Relaxed structures from a DFT study of Pt(MeCp)Me3 adsorbed on bare Ge(100), with buckled dimers (p(2×2))

They can include metastable forms and reference structures, such as a clean host or a free molecule. Learned potentials proposed many of the starting structures, and made any amorphous part.

A slab (C9Ge56H32Pt), relaxed in r2SCAN+rVV10 with the first 32 atoms held:
98
Lattice="11.3135 0 0 0 11.3135 0 0 0 31" pbc="T T F"
H 3.683 0.842 5.007
H 9.322 0.855 5
H 4.815 1.974 5.007
H 10.459 1.992 5
H 0.855 3.665 5
H 6.498 3.683 5.007
H 1.992 4.802 5
H 7.63 4.815 5.007
H 3.665 6.511 5
H 9.34 6.498 5.007
H 4.802 7.649 5
H 10.472 7.63 5.007
H 0.842 9.34 5.007
H 6.511 9.322 5
H 1.974 10.472 5.007
H 7.649 10.459 5
Ge 2.828 0 5.938
Ge 8.485 0 5.938
Ge 0 2.828 5.938
Ge 5.657 2.828 5.938
Ge 2.828 5.657 5.938
Ge 8.485 5.657 5.938
Ge 0 8.485 5.938
Ge 5.657 8.485 5.938
Ge 1.414 1.414 7.353
Ge 7.071 1.414 7.353
Ge 4.243 4.243 7.353
Ge 9.899 4.243 7.353
Ge 1.414 7.071 7.353
Ge 7.071 7.071 7.353
Ge 4.243 9.899 7.353
Ge 9.899 9.899 7.353
Ge 2.787 2.894 8.749
Ge 2.873 8.42 8.748
Ge 11.273 0.012 8.755
Ge 8.498 2.792 8.769
Ge 5.657 5.638 8.771
Ge 0.007 5.673 8.768
Ge 8.469 8.525 8.773
Ge 5.688 11.302 8.751
Ge 4.271 1.487 10.029
Ge 1.409 9.855 10.025
Ge 9.911 7.116 10.144
Ge 7.07 4.197 10.152
Ge 9.862 1.382 10.262
Ge 1.398 4.295 10.257
Ge 4.269 7.024 10.251
Ge 7.072 9.91 10.26
Ge 2.867 11.298 11.243
Ge 8.502 5.652 11.483
Ge 5.656 2.769 11.579
Ge 11.267 2.862 11.638
Ge 0.073 8.51 11.57
Ge 5.671 8.452 11.672
Ge 8.431 0.013 11.784
Ge 2.836 5.669 11.763
Ge 1.496 1.33 12.736
Ge 4.167 10.005 12.798
Ge 4.202 4.109 13.149
Ge 9.758 4.207 13.073
Ge 7.213 7.063 13.057
Ge 9.819 9.739 13.111
Ge 6.957 1.447 13.213
Ge 1.529 7.243 13.209
Ge 0.63 10.681 13.846
Ge 6.386 4.909 13.89
Ge 10.657 6.348 13.871
Ge 3.315 2.028 14.207
Ge 5.072 0.269 14.436
Ge 2.534 9.207 14.482
Ge 8.052 3.217 14.673
Ge 8.927 7.982 14.673
H 5.061 7.989 15.081
H 6.384 9.125 15.443
H 0.235 1.815 15.578
C 5.487 8.649 15.838
C 1.096 1.409 16.095
C 2.443 2.029 16.079
H 2.461 3.09 16.348
Pt 4.127 10.1 16.382
H 5.759 8.061 16.714
H 10.339 11.054 16.741
C 1.086 0.318 16.912
H 0.152 9.704 16.939
C 3.218 1.198 17.032
C 11.256 10.736 17.239
H 6.194 0.11 17.448
H 4.179 1.495 17.422
H 3.634 7.66 17.361
C 2.414 0.19 17.519
C 3.382 8.656 17.725
H 2.298 8.735 17.81
C 5.521 10.659 17.833
H 6.096 9.782 18.13
H 11.076 10.719 18.318
H 2.601 10.922 18.409
H 3.841 8.809 18.705
H 4.981 11.039 18.704

A slab (C9Ge56H32Pt), relaxed in r2SCAN+rVV10 with the first 32 atoms held:
98
Lattice="11.3135 0 0 0 11.3135 0 0 0 31" pbc="T T F"
H 3.683 0.842 5.007
H 9.322 0.855 5
H 4.815 1.974 5.007
H 10.459 1.992 5
H 0.855 3.665 5
H 6.498 3.683 5.007
H 1.992 4.802 5
H 7.63 4.815 5.007
H 3.665 6.511 5
H 9.34 6.498 5.007
H 4.802 7.649 5
H 10.472 7.63 5.007
H 0.842 9.34 5.007
H 6.511 9.322 5
H 1.974 10.472 5.007
H 7.649 10.459 5
Ge 2.828 0 5.938
Ge 8.485 0 5.938
Ge 0 2.828 5.938
Ge 5.657 2.828 5.938
Ge 2.828 5.657 5.938
Ge 8.485 5.657 5.938
Ge 0 8.485 5.938
Ge 5.657 8.485 5.938
Ge 1.414 1.414 7.353
Ge 7.071 1.414 7.353
Ge 4.243 4.243 7.353
Ge 9.899 4.243 7.353
Ge 1.414 7.071 7.353
Ge 7.071 7.071 7.353
Ge 4.243 9.899 7.353
Ge 9.899 9.899 7.353
Ge 11.307 0.007 8.76
Ge 8.52 2.795 8.761
Ge 2.788 2.869 8.756
Ge 0.007 5.65 8.761
Ge 5.646 5.67 8.763
Ge 2.877 8.438 8.762
Ge 8.445 8.522 8.76
Ge 5.666 11.299 8.757
Ge 4.229 1.434 10.074
Ge 7.091 4.234 10.091
Ge 9.873 7.084 10.092
Ge 1.442 9.876 10.081
Ge 9.917 1.401 10.25
Ge 1.404 4.271 10.251
Ge 4.263 7.052 10.276
Ge 7.043 9.906 10.255
Ge 5.616 2.862 11.447
Ge 2.828 0.01 11.464
Ge 8.449 5.695 11.486
Ge -0.001 8.488 11.464
Ge 0.009 2.833 11.695
Ge 2.828 5.648 11.731
Ge 5.666 8.482 11.742
Ge 8.485 11.306 11.691
Ge 7.034 1.522 12.98
Ge 4.244 4.106 13.049
Ge 9.789 4.254 13.015
Ge 9.87 9.761 13.048
Ge 1.559 1.452 13.051
Ge 7.195 7.073 13.095
Ge 1.445 7.228 13.061
Ge 4.078 9.863 13.062
Ge 4.906 0.701 13.844
Ge 10.611 6.39 13.849
Ge 0.689 10.632 13.846
Ge 6.173 5.115 14.189
Ge 7.913 3.37 14.356
Ge 3.246 2.422 14.644
Ge 8.918 8.07 14.649
Ge 2.377 8.931 14.672
H 10.003 1.6 15.018
H 10.884 2.828 15.949
H 7.163 0.789 15.959
C 10.132 2.033 16.012
C 5.886 5.188 16.206
H 4.823 5.46 16.259
H 6.883 7.181 16.61
H 10.49 1.259 16.691
Pt 8.405 2.909 16.741
H 5.456 3.056 16.838
C 7.588 1.057 16.927
C 6.109 3.913 16.945
C 6.77 6.146 16.901
H 8.359 0.347 17.218
H 6.818 1.123 17.695
C 7.407 5.554 17.945
C 6.948 4.162 18.029
H 10.06 1.858 18.609
C 9.21 2.537 18.672
H 8.441 7.263 18.697
H 9.361 5.763 18.815
H 6.981 3.583 18.94
C 8.36 6.194 18.894
H 9.548 3.492 19.084
H 8.471 2.11 19.352
H 8.037 6.055 19.929

A slab (C9Ge56H32Pt), relaxed in r2SCAN+rVV10 with the first 32 atoms held:
98
Lattice="11.3135 0 0 0 11.3135 0 0 0 31" pbc="T T F"
H 3.683 0.842 5.007
H 9.322 0.855 5
H 4.815 1.974 5.007
H 10.459 1.992 5
H 0.855 3.665 5
H 6.498 3.683 5.007
H 1.992 4.802 5
H 7.63 4.815 5.007
H 3.665 6.511 5
H 9.34 6.498 5.007
H 4.802 7.649 5
H 10.472 7.63 5.007
H 0.842 9.34 5.007
H 6.511 9.322 5
H 1.974 10.472 5.007
H 7.649 10.459 5
Ge 2.828 0 5.938
Ge 8.485 0 5.938
Ge 0 2.828 5.938
Ge 5.657 2.828 5.938
Ge 2.828 5.657 5.938
Ge 8.485 5.657 5.938
Ge 0 8.485 5.938
Ge 5.657 8.485 5.938
Ge 1.414 1.414 7.353
Ge 7.071 1.414 7.353
Ge 4.243 4.243 7.353
Ge 9.899 4.243 7.353
Ge 1.414 7.071 7.353
Ge 7.071 7.071 7.353
Ge 4.243 9.899 7.353
Ge 9.899 9.899 7.353
Ge 11.307 0.017 8.757
Ge 8.531 2.789 8.762
Ge 2.78 2.873 8.761
Ge 0.006 5.647 8.763
Ge 5.647 5.663 8.76
Ge 2.873 8.441 8.76
Ge 8.441 8.524 8.759
Ge 5.664 11.303 8.759
Ge 4.213 1.43 10.077
Ge 7.094 4.226 10.084
Ge 9.867 7.083 10.084
Ge 1.431 9.88 10.072
Ge 9.935 1.407 10.263
Ge 1.391 4.262 10.269
Ge 4.258 7.04 10.263
Ge 7.051 9.919 10.258
Ge 0.008 8.478 11.437
Ge 5.655 2.82 11.451
Ge 8.497 5.63 11.484
Ge 2.833 11.297 11.471
Ge 2.818 5.656 11.732
Ge 5.669 8.462 11.71
Ge 8.508 11.31 11.696
Ge 0.005 2.84 11.751
Ge 7.117 1.553 13.022
Ge 4.244 4.096 13.048
Ge 1.381 7.22 13.02
Ge 9.898 9.754 13.025
Ge 1.598 1.451 13.072
Ge 9.748 4.239 13.084
Ge 7.255 7.122 13.064
Ge 4.093 9.822 13.052
Ge 5.008 0.633 13.799
Ge 6.38 4.981 13.827
Ge 0.72 10.618 13.826
Ge 10.647 6.316 14.077
Ge 3.376 2.33 14.636
Ge 8.022 3.259 14.641
Ge 2.368 8.891 14.632
Ge 8.91 8.129 14.675
H 1.879 4.75 15.138
C 0.992 4.685 15.752
H 0.702 2.502 15.973
C 0.377 3.507 16.198
C 0.169 5.819 16.164
H 0.555 6.83 16.273
C 10.544 3.872 16.988
C 10.429 5.27 17.014
H 8.577 6.309 17.005
H 9.861 3.183 17.46
H 3.758 4.296 17.588
H 3.353 6.036 17.554
C 9.373 6.049 17.709
Pt 1.211 4.663 18.033
C 3.215 5.096 18.094
H 9.761 6.987 18.11
H 8.933 5.469 18.52
H 2.117 2.307 18.591
H 3.58 5.208 19.114
C 1.683 3.073 19.233
H 1.059 6.788 19.516
H 0.762 2.716 19.694
C 1.017 5.727 19.775
H 2.396 3.359 20.003
H 0.048 5.497 20.221
H 1.805 5.508 20.494

A slab (C9Ge56H32Pt), relaxed in r2SCAN+rVV10 with the first 32 atoms held:
98
Lattice="11.3135 0 0 0 11.3135 0 0 0 31" pbc="T T F"
H 3.683 0.842 5.007
H 9.322 0.855 5
H 4.815 1.974 5.007
H 10.459 1.992 5
H 0.855 3.665 5
H 6.498 3.683 5.007
H 1.992 4.802 5
H 7.63 4.815 5.007
H 3.665 6.511 5
H 9.34 6.498 5.007
H 4.802 7.649 5
H 10.472 7.63 5.007
H 0.842 9.34 5.007
H 6.511 9.322 5
H 1.974 10.472 5.007
H 7.649 10.459 5
Ge 2.828 0 5.938
Ge 8.485 0 5.938
Ge 0 2.828 5.938
Ge 5.657 2.828 5.938
Ge 2.828 5.657 5.938
Ge 8.485 5.657 5.938
Ge 0 8.485 5.938
Ge 5.657 8.485 5.938
Ge 1.414 1.414 7.353
Ge 7.071 1.414 7.353
Ge 4.243 4.243 7.353
Ge 9.899 4.243 7.353
Ge 1.414 7.071 7.353
Ge 7.071 7.071 7.353
Ge 4.243 9.899 7.353
Ge 9.899 9.899 7.353
Ge 8.437 8.529 8.75
Ge 11.298 0.021 8.763
Ge 2.796 2.848 8.759
Ge 8.528 2.79 8.767
Ge 0.017 5.635 8.751
Ge 5.652 5.675 8.764
Ge 2.856 8.46 8.765
Ge 5.665 11.302 8.761
Ge 9.878 7.081 10.046
Ge 4.229 1.419 10.1
Ge 7.089 4.227 10.09
Ge 1.448 9.924 10.099
Ge 1.392 4.236 10.244
Ge 9.913 1.397 10.279
Ge 4.255 7.068 10.255
Ge 7.06 9.926 10.258
Ge 11.244 8.545 11.39
Ge 2.831 0.021 11.525
Ge 5.67 2.823 11.457
Ge 8.498 5.673 11.47
Ge 8.457 0.018 11.738
Ge 0.03 2.808 11.739
Ge 2.86 5.608 11.679
Ge 5.659 8.493 11.714
Ge 1.29 7.098 12.879
Ge 6.998 1.543 13.034
Ge 9.865 9.747 13.019
Ge 1.603 1.451 13.107
Ge 4.204 4.043 13.061
Ge 9.734 4.167 13.064
Ge 7.197 7.086 13.055
Ge 4.259 10.026 13.073
Ge 6.345 4.928 13.82
Ge 10.503 6.33 13.861
Ge 2.212 9.06 14.031
Ge 0.463 10.826 14.139
Ge 5.121 0.648 14.36
Ge 8.012 3.229 14.609
Ge 8.868 8.087 14.639
Ge 3.276 2.408 14.737
H 3.916 6.786 14.947
H 2.492 5.834 15.431
C 3.201 6.604 15.753
C 5.954 0.201 16.108
H 6.401 10.52 16.089
H 10.32 11.236 16.104
C 0.046 10.894 16.154
H 6.739 0.94 16.281
Pt 2.107 8.232 16.314
H 4.714 8.554 16.327
H 3.747 6.245 16.631
H 1.12 1.505 16.651
H 10.761 8.789 16.728
C 0.184 9.579 16.828
H 3.831 10.039 16.799
H 5.233 0.268 16.922
C 0.964 0.461 16.889
C 3.895 8.961 16.916
C 1.105 9.722 17.861
C 1.605 11.089 17.875
H 4 8.684 17.969
H 2.841 1.349 18.621
H 1.249 9.019 18.678
C 2.598 0.311 18.847
H 3.528 11.049 18.84
H 2.209 0.265 19.869

A slab (C9Ge56H32Pt), relaxed in r2SCAN+rVV10 with the first 32 atoms held:
98
Lattice="11.3135 0 0 0 11.3135 0 0 0 31" pbc="T T F"
H 3.683 0.842 5.007
H 9.322 0.855 5
H 4.815 1.974 5.007
H 10.459 1.992 5
H 0.855 3.665 5
H 6.498 3.683 5.007
H 1.992 4.802 5
H 7.63 4.815 5.007
H 3.665 6.511 5
H 9.34 6.498 5.007
H 4.802 7.649 5
H 10.472 7.63 5.007
H 0.842 9.34 5.007
H 6.511 9.322 5
H 1.974 10.472 5.007
H 7.649 10.459 5
Ge 2.828 0 5.938
Ge 8.485 0 5.938
Ge 0 2.828 5.938
Ge 5.657 2.828 5.938
Ge 2.828 5.657 5.938
Ge 8.485 5.657 5.938
Ge 0 8.485 5.938
Ge 5.657 8.485 5.938
Ge 1.414 1.414 7.353
Ge 7.071 1.414 7.353
Ge 4.243 4.243 7.353
Ge 9.899 4.243 7.353
Ge 1.414 7.071 7.353
Ge 7.071 7.071 7.353
Ge 4.243 9.899 7.353
Ge 9.899 9.899 7.353
Ge 11.299 0.015 8.76
Ge 8.53 2.787 8.761
Ge 2.79 2.858 8.756
Ge 0.015 5.648 8.759
Ge 5.654 5.671 8.762
Ge 2.868 8.445 8.76
Ge 8.439 8.531 8.756
Ge 5.66 11.302 8.765
Ge 4.222 1.437 10.098
Ge 7.095 4.225 10.082
Ge 9.882 7.099 10.072
Ge 1.448 9.905 10.079
Ge 1.396 4.248 10.246
Ge 9.913 1.389 10.269
Ge 4.26 7.054 10.258
Ge 7.05 9.916 10.261
Ge 0.008 8.509 11.441
Ge 5.69 2.813 11.458
Ge 8.507 5.663 11.467
Ge 2.851 11.282 11.495
Ge 8.451 0.018 11.727
Ge 0.015 2.817 11.716
Ge 2.863 5.606 11.694
Ge 5.658 8.477 11.72
Ge 7.01 1.534 13.046
Ge 1.374 7.112 12.97
Ge 7.209 7.069 13.045
Ge 9.828 9.737 13.032
Ge 1.606 1.472 13.066
Ge 4.224 4.033 13.052
Ge 9.739 4.164 13.064
Ge 4.225 9.987 13.059
Ge 6.371 4.904 13.816
Ge 0.575 10.736 13.838
Ge 10.56 6.31 13.854
Ge 5.13 0.589 14.318
Ge 2.324 8.977 14.269
Ge 8.033 3.207 14.632
Ge 3.298 2.371 14.709
Ge 8.89 8.038 14.655
H 4.417 6.533 14.914
H 6.709 10.702 15.947
C 4.33 6.802 15.956
C 5.854 0.054 16.08
H 5.772 8.507 16.159
H 0.104 8.778 16.238
H 0.453 7.05 16.446
H 2.882 11.02 16.442
Pt 2.741 8.342 16.536
H 6.185 0.953 16.603
C 5.022 7.873 16.606
H 2.821 5.345 16.712
H 5.085 10.868 16.666
C 0.709 8.057 16.789
C 3.469 6.188 16.901
H 1.285 10.539 17.043
C 2.351 10.308 17.078
H 0.472 8.145 17.852
C 4.609 7.897 17.973
H 2.7 10.431 18.108
C 3.645 6.868 18.15
H 5.408 9.778 18.618
C 5.12 8.812 19.031
H 3.14 6.636 19.076
H 6.007 8.38 19.503
H 4.374 8.973 19.81
